Relaxed structures: VCr2InB4

In VCr2InB4, every V atom was replaced by Nb, Mo or Ta. Each began in the structure of VCr2InB4, and the atoms and the lattice relaxed within its symmetry.

VCr2InB4 (Pmmm), relaxed in PBEsol (our DFT code):
{"group": "Pmmm", "cell": {"a": 2.933, "b": 2.942, "c": 8.779}, "sites": [["B", "2r", 0, 0.5, 0.2051], ["B", "2t", 0.5, 0.5, 0.0998], ["Cr", "2s", 0.5, 0, 0.2721], ["In", "1g", 0, 0.5, 0.5], ["V", "1a", 0, 0, 0]]}

VCr2InB4 (Pmmm), relaxed in N12 (VASP):
{"group": "Pmmm", "cell": {"a": 2.942, "b": 2.975, "c": 8.742}, "sites": [["B", "2r", 0, 0.5, 0.2052], ["B", "2t", 0.5, 0.5, 0.1006], ["Cr", "2s", 0.5, 0, 0.2743], ["In", "1g", 0, 0.5, 0.5], ["V", "1a", 0, 0, 0]]}

VCr2InB4 (Pmmm), relaxed in r2SCAN+rVV10 (our DFT code):
{"group": "Pmmm", "cell": {"a": 2.936, "b": 2.955, "c": 8.782}, "sites": [["B", "2r", 0, 0.5, 0.2058], ["B", "2t", 0.5, 0.5, 0.0998], ["Cr", "2s", 0.5, 0, 0.2716], ["In", "1g", 0, 0.5, 0.5], ["V", "1a", 0, 0, 0]]}

NbCr2InB4 (Pmmm), relaxed in PBEsol (our DFT code):
{"group": "Pmmm", "cell": {"a": 3.006, "b": 3.066, "c": 8.754}, "sites": [["B", "2r", 0, 0.5, 0.2143], ["B", "2t", 0.5, 0.5, 0.1096], ["Cr", "2s", 0.5, 0, 0.2795], ["In", "1g", 0, 0.5, 0.5], ["Nb", "1a", 0, 0, 0]]}

NbCr2InB4 (Pmmm), relaxed in N12 (VASP):
{"group": "Pmmm", "cell": {"a": 3.017, "b": 3.102, "c": 8.707}, "sites": [["B", "2r", 0, 0.5, 0.2148], ["B", "2t", 0.5, 0.5, 0.1117], ["Cr", "2s", 0.5, 0, 0.2828], ["In", "1g", 0, 0.5, 0.5], ["Nb", "1a", 0, 0, 0]]}

NbCr2InB4 (Pmmm), relaxed in r2SCAN+rVV10 (our DFT code):
{"group": "Pmmm", "cell": {"a": 3.012, "b": 3.079, "c": 8.763}, "sites": [["B", "2r", 0, 0.5, 0.215], ["B", "2t", 0.5, 0.5, 0.1101], ["Cr", "2s", 0.5, 0, 0.2794], ["In", "1g", 0, 0.5, 0.5], ["Nb", "1a", 0, 0, 0]]}

NbCr2InB4 (Pmmm), relaxed in HSE06 (our DFT code):
{"group": "Pmmm", "cell": {"a": 3.018, "b": 3.054, "c": 8.729}, "sites": [["B", "2r", 0, 0.5, 0.2164], ["B", "2t", 0.5, 0.5, 0.1102], ["Cr", "2s", 0.5, 0, 0.2783], ["In", "1g", 0, 0.5, 0.5], ["Nb", "1a", 0, 0, 0]]}

MoCr2InB4 (Pmmm), relaxed in PBEsol (our DFT code):
{"group": "Pmmm", "cell": {"a": 2.976, "b": 3.009, "c": 8.808}, "sites": [["B", "2r", 0, 0.5, 0.2135], ["B", "2t", 0.5, 0.5, 0.1066], ["Cr", "2s", 0.5, 0, 0.2749], ["In", "1g", 0, 0.5, 0.5], ["Mo", "1a", 0, 0, 0]]}

MoCr2InB4 (Pmmm), relaxed in N12 (VASP):
{"group": "Pmmm", "cell": {"a": 2.987, "b": 3.048, "c": 8.776}, "sites": [["B", "2r", 0, 0.5, 0.2142], ["B", "2t", 0.5, 0.5, 0.1089], ["Cr", "2s", 0.5, 0, 0.2781], ["In", "1g", 0, 0.5, 0.5], ["Mo", "1a", 0, 0, 0]]}

MoCr2InB4 (Pmmm), relaxed in r2SCAN+rVV10 (our DFT code):
{"group": "Pmmm", "cell": {"a": 2.978, "b": 3.018, "c": 8.825}, "sites": [["B", "2r", 0, 0.5, 0.2141], ["B", "2t", 0.5, 0.5, 0.1069], ["Cr", "2s", 0.5, 0, 0.2747], ["In", "1g", 0, 0.5, 0.5], ["Mo", "1a", 0, 0, 0]]}

MoCr2InB4 (Pmmm), relaxed in HSE06 (our DFT code):
{"group": "Pmmm", "cell": {"a": 2.971, "b": 2.999, "c": 8.85}, "sites": [["B", "2r", 0, 0.5, 0.2148], ["B", "2t", 0.5, 0.5, 0.1068], ["Cr", "2s", 0.5, 0, 0.2726], ["In", "1g", 0, 0.5, 0.5], ["Mo", "1a", 0, 0, 0]]}

TaCr2InB4 (Pmmm), relaxed in PBEsol (our DFT code):
{"group": "Pmmm", "cell": {"a": 3.004, "b": 3.065, "c": 8.752}, "sites": [["B", "2r", 0, 0.5, 0.2136], ["B", "2t", 0.5, 0.5, 0.1091], ["Cr", "2s", 0.5, 0, 0.2792], ["In", "1g", 0, 0.5, 0.5], ["Ta", "1a", 0, 0, 0]]}

TaCr2InB4 (Pmmm), relaxed in N12 (VASP):
{"group": "Pmmm", "cell": {"a": 3.014, "b": 3.103, "c": 8.709}, "sites": [["B", "2r", 0, 0.5, 0.2142], ["B", "2t", 0.5, 0.5, 0.1114], ["Cr", "2s", 0.5, 0, 0.2826], ["In", "1g", 0, 0.5, 0.5], ["Ta", "1a", 0, 0, 0]]}

TaCr2InB4 (Pmmm), relaxed in r2SCAN+rVV10 (our DFT code):
{"group": "Pmmm", "cell": {"a": 3.008, "b": 3.074, "c": 8.757}, "sites": [["B", "2r", 0, 0.5, 0.2141], ["B", "2t", 0.5, 0.5, 0.1092], ["Cr", "2s", 0.5, 0, 0.2789], ["In", "1g", 0, 0.5, 0.5], ["Ta", "1a", 0, 0, 0]]}

TaCr2InB4 (Pmmm), relaxed in HSE06 (our DFT code):
{"group": "Pmmm", "cell": {"a": 3.02, "b": 3.06, "c": 8.699}, "sites": [["B", "2r", 0, 0.5, 0.216], ["B", "2t", 0.5, 0.5, 0.1099], ["Cr", "2s", 0.5, 0, 0.2787], ["In", "1g", 0, 0.5, 0.5], ["Ta", "1a", 0, 0, 0]]}

NbCr2InB4 (Pmmm), held on the lattice of VCr2InB4, relaxed in r2SCAN (our DFT code):
{"group": "Pmmm", "cell": {"a": 2.939, "b": 2.96, "c": 8.816}, "sites": [["B", "2r", 0, 0.5, 0.2157], ["B", "2t", 0.5, 0.5, 0.1113], ["Cr", "2s", 0.5, 0, 0.2806], ["In", "1g", 0, 0.5, 0.5], ["Nb", "1a", 0, 0, 0]]}

NbCr2InB4 (Pmmm), held on the lattice of VCr2InB4, relaxed in PBEsol (our DFT code):
{"group": "Pmmm", "cell": {"a": 2.933, "b": 2.942, "c": 8.779}, "sites": [["B", "2r", 0, 0.5, 0.2156], ["B", "2t", 0.5, 0.5, 0.1109], ["Cr", "2s", 0.5, 0, 0.2816], ["In", "1g", 0, 0.5, 0.5], ["Nb", "1a", 0, 0, 0]]}

NbCr2InB4 (Pmmm), held on the lattice of VCr2InB4, relaxed in N12 (VASP):
{"group": "Pmmm", "cell": {"a": 2.942, "b": 2.975, "c": 8.742}, "sites": [["B", "2r", 0, 0.5, 0.2157], ["B", "2t", 0.5, 0.5, 0.1137], ["Cr", "2s", 0.5, 0, 0.2848], ["In", "1g", 0, 0.5, 0.5], ["Nb", "1a", 0, 0, 0]]}

NbCr2InB4 (Pmmm), held on the lattice of VCr2InB4, relaxed in r2SCAN+rVV10 (our DFT code):
{"group": "Pmmm", "cell": {"a": 2.936, "b": 2.955, "c": 8.783}, "sites": [["B", "2r", 0, 0.5, 0.2164], ["B", "2t", 0.5, 0.5, 0.1115], ["Cr", "2s", 0.5, 0, 0.2814], ["In", "1g", 0, 0.5, 0.5], ["Nb", "1a", 0, 0, 0]]}

NbCr2InB4 (Pmmm), held on the lattice of VCr2InB4, relaxed in HSE06 (our DFT code):
{"group": "Pmmm", "cell": {"a": 2.927, "b": 2.935, "c": 8.788}, "sites": [["B", "2r", 0, 0.5, 0.2176], ["B", "2t", 0.5, 0.5, 0.1115], ["Cr", "2s", 0.5, 0, 0.279], ["In", "1g", 0, 0.5, 0.5], ["Nb", "1a", 0, 0, 0]]}
